Relaxed point defects in LuSc2Ge3 (Cmcm)

Each is one defect in a periodic cell, named by the atoms that it adds and removes. Nearby atoms may have rearranged, and its site needn't be the most stable one. Unless it was free, the lattice is the bulk crystal's, which may come from another functional.

One Lu vacancy (Ge30Lu9Sc20), relaxed in r2SCAN:
59
Lattice="0 -10.215 0 -10.1599 5.1075 0 0 0 -11.3921" pbc="T T T"
Ge -4.064 -4.183 -10.486
Ge 0 -4.19 -10.46
Ge -6.096 0.924 -10.486
Sc -6.093 -6.496 -10.426
Sc -2.023 -6.507 -10.426
Ge -8.209 -4.212 -10.421
Sc -8.137 -1.399 -10.426
Sc -4.067 -1.389 -10.426
Sc 0 -1.332 -10.417
Ge -1.95 0.895 -10.421
Ge -4.047 -5.98 -8.544
Ge 0 -5.995 -8.544
Ge -8.13 -5.937 -8.544
Lu -6.079 -3.684 -8.544
Lu -2.037 -3.654 -8.544
Ge -6.113 -0.873 -8.544
Ge -2.03 -0.83 -8.544
Lu -4.081 1.423 -8.544
Lu -8.123 1.454 -8.544
Sc -6.093 -6.496 -6.662
Sc -2.023 -6.507 -6.662
Ge -8.209 -4.212 -6.667
Sc -8.137 -1.399 -6.662
Sc -4.067 -1.389 -6.662
Sc 0 -1.332 -6.671
Ge -1.95 0.895 -6.667
Ge -4.064 -4.183 -6.602
Ge 0 -4.19 -6.629
Ge -6.096 0.924 -6.602
Ge -4.055 -6.055 -4.791
Ge 0 -6.067 -4.81
Ge -8.115 -6.036 -4.797
Sc -6.107 -3.743 -4.752
Ge -6.105 -0.947 -4.791
Ge -2.045 -0.928 -4.797
Sc -4.053 1.364 -4.752
Sc 0 -8.848 -4.736
Sc -2.021 -3.731 -4.748
Sc -8.138 1.377 -4.748
Lu -6.091 -6.555 -2.848
Lu -2.023 -6.54 -2.848
Ge -4.067 -4.258 -2.848
Ge -8.125 -4.242 -2.848
Ge 0 -4.223 -2.848
Lu -8.137 -1.433 -2.848
Lu -4.069 -1.447 -2.848
Lu 0 -1.442 -2.848
Ge -6.093 0.85 -2.848
Ge -2.035 0.865 -2.848
Sc 0 -8.848 -0.96
Ge -4.055 -6.055 -0.905
Ge 0 -6.067 -0.886
Ge -8.115 -6.036 -0.899
Sc -6.107 -3.743 -0.944
Sc -2.021 -3.731 -0.948
Ge -6.105 -0.947 -0.905
Ge -2.045 -0.928 -0.899
Sc -8.138 1.377 -0.948
Sc -4.053 1.364 -0.944

One Sc vacancy (Ge30Lu10Sc19), relaxed in r2SCAN:
59
Lattice="0 -10.215 0 -10.1599 5.1075 0 0 0 -11.3921" pbc="T T T"
Ge -8.124 -4.164 -10.482
Ge -4.064 -4.172 -10.484
Ge 0 -4.139 -10.489
Ge -6.096 0.936 -10.484
Ge -2.036 0.944 -10.482
Sc -6.089 -6.488 -10.435
Sc -2.022 -6.476 -10.433
Sc -8.138 -1.368 -10.433
Sc -4.071 -1.38 -10.435
Sc 0 -1.378 -10.434
Lu 0 -8.776 -8.547
Ge -8.111 -5.953 -8.533
Ge -4.057 -5.964 -8.543
Ge 0 -5.974 -8.52
Lu -6.102 -3.673 -8.532
Lu -2.026 -3.658 -8.543
Ge -6.103 -0.857 -8.543
Ge -2.049 -0.846 -8.533
Lu -8.134 1.449 -8.543
Lu -4.058 1.435 -8.532
Sc -2.03 -6.487 -6.653
Sc -8.13 -1.38 -6.653
Sc -6.091 -6.489 -6.645
Ge -8.193 -4.2 -6.553
Ge -4.061 -4.176 -6.607
Ge 0 -4.152 -6.594
Sc -4.069 -1.382 -6.645
Sc 0 -1.321 -6.634
Ge -6.099 0.931 -6.607
Ge -1.967 0.907 -6.553
Ge -4.05 -6.058 -4.79
Ge -8.116 -6.02 -4.785
Ge 0 -5.99 -4.802
Ge -6.11 -0.951 -4.79
Ge -2.044 -0.913 -4.785
Sc -6.072 -3.745 -4.739
Sc -2.039 -3.705 -4.739
Sc -8.121 1.403 -4.739
Sc -4.088 1.363 -4.739
Lu -6.09 -6.559 -2.853
Lu -2.019 -6.574 -2.868
Ge -8.166 -4.29 -2.874
Ge 0 -4.246 -2.864
Lu -8.141 -1.467 -2.868
Lu -4.07 -1.452 -2.853
Lu 0 -1.397 -2.864
Ge -1.994 0.817 -2.874
Ge -4.059 -4.266 -2.849
Ge -6.101 0.842 -2.849
Sc 0 -8.849 -0.952
Sc -6.094 -3.742 -0.961
Sc -2.025 -3.732 -0.968
Sc -8.135 1.375 -0.968
Sc -4.066 1.365 -0.961
Ge -4.051 -6.053 -0.914
Ge 0 -6.067 -0.932
Ge -8.111 -6.039 -0.914
Ge -6.109 -0.946 -0.914
Ge -2.049 -0.932 -0.914

One Ge vacancy (Ge29Lu10Sc20, net moment 0.7 μB), relaxed in r2SCAN:
59
Lattice="0 -10.215 0 -10.1599 5.1075 0 0 0 -11.3921" pbc="T T T"
Ge -8.127 -4.165 -10.486
Ge -4.049 -4.163 -10.484
Ge 0 -4.118 -10.48
Ge -6.111 0.944 -10.484
Ge -2.033 0.943 -10.486
Sc -6.083 -6.478 -10.437
Sc -2.023 -6.475 -10.432
Sc -8.137 -1.368 -10.432
Sc -4.077 -1.371 -10.437
Sc 0 -1.358 -10.434
Lu 0 -8.771 -8.536
Ge -8.118 -5.958 -8.545
Ge -4.049 -5.953 -8.537
Ge 0 -5.967 -8.539
Lu -6.097 -3.661 -8.539
Lu -1.998 -3.662 -8.519
Ge -2.042 -0.851 -8.545
Ge -6.111 -0.846 -8.537
Lu -8.162 1.446 -8.519
Lu -4.063 1.446 -8.539
Sc -1.983 -6.483 -6.662
Sc -8.177 -1.376 -6.662
Sc 0 -1.413 -6.657
Sc -6.082 -6.481 -6.648
Ge -8.138 -4.164 -6.605
Ge -4.066 -4.163 -6.603
Sc -4.078 -1.374 -6.648
Ge -6.094 0.944 -6.603
Ge -2.022 0.943 -6.605
Ge 0 -4.289 -6.534
Ge -8.122 -6.057 -4.79
Ge -3.998 -6.039 -4.788
Ge -6.161 -0.931 -4.788
Ge -2.038 -0.95 -4.79
Sc 0 -8.921 -4.729
Sc -6.104 -3.727 -4.738
Sc -2.012 -3.726 -4.738
Sc -8.148 1.381 -4.738
Sc -4.056 1.381 -4.738
Lu -6.083 -6.548 -2.856
Lu -1.964 -6.549 -2.861
Ge 0 -4.324 -2.907
Lu -8.196 -1.441 -2.861
Lu -4.077 -1.44 -2.856
Ge -8.133 -4.255 -2.844
Ge -4.059 -4.252 -2.848
Lu 0 -1.475 -2.843
Ge -6.1 0.856 -2.848
Ge -2.027 0.852 -2.844
Sc 0 -8.829 -0.97
Sc -6.096 -3.727 -0.966
Sc -1.994 -3.728 -0.973
Sc -8.166 1.38 -0.973
Sc -4.064 1.38 -0.966
Ge -8.119 -6.042 -0.908
Ge -4.041 -6.04 -0.922
Ge 0 -6.03 -0.896
Ge -6.119 -0.932 -0.922
Ge -2.041 -0.934 -0.908
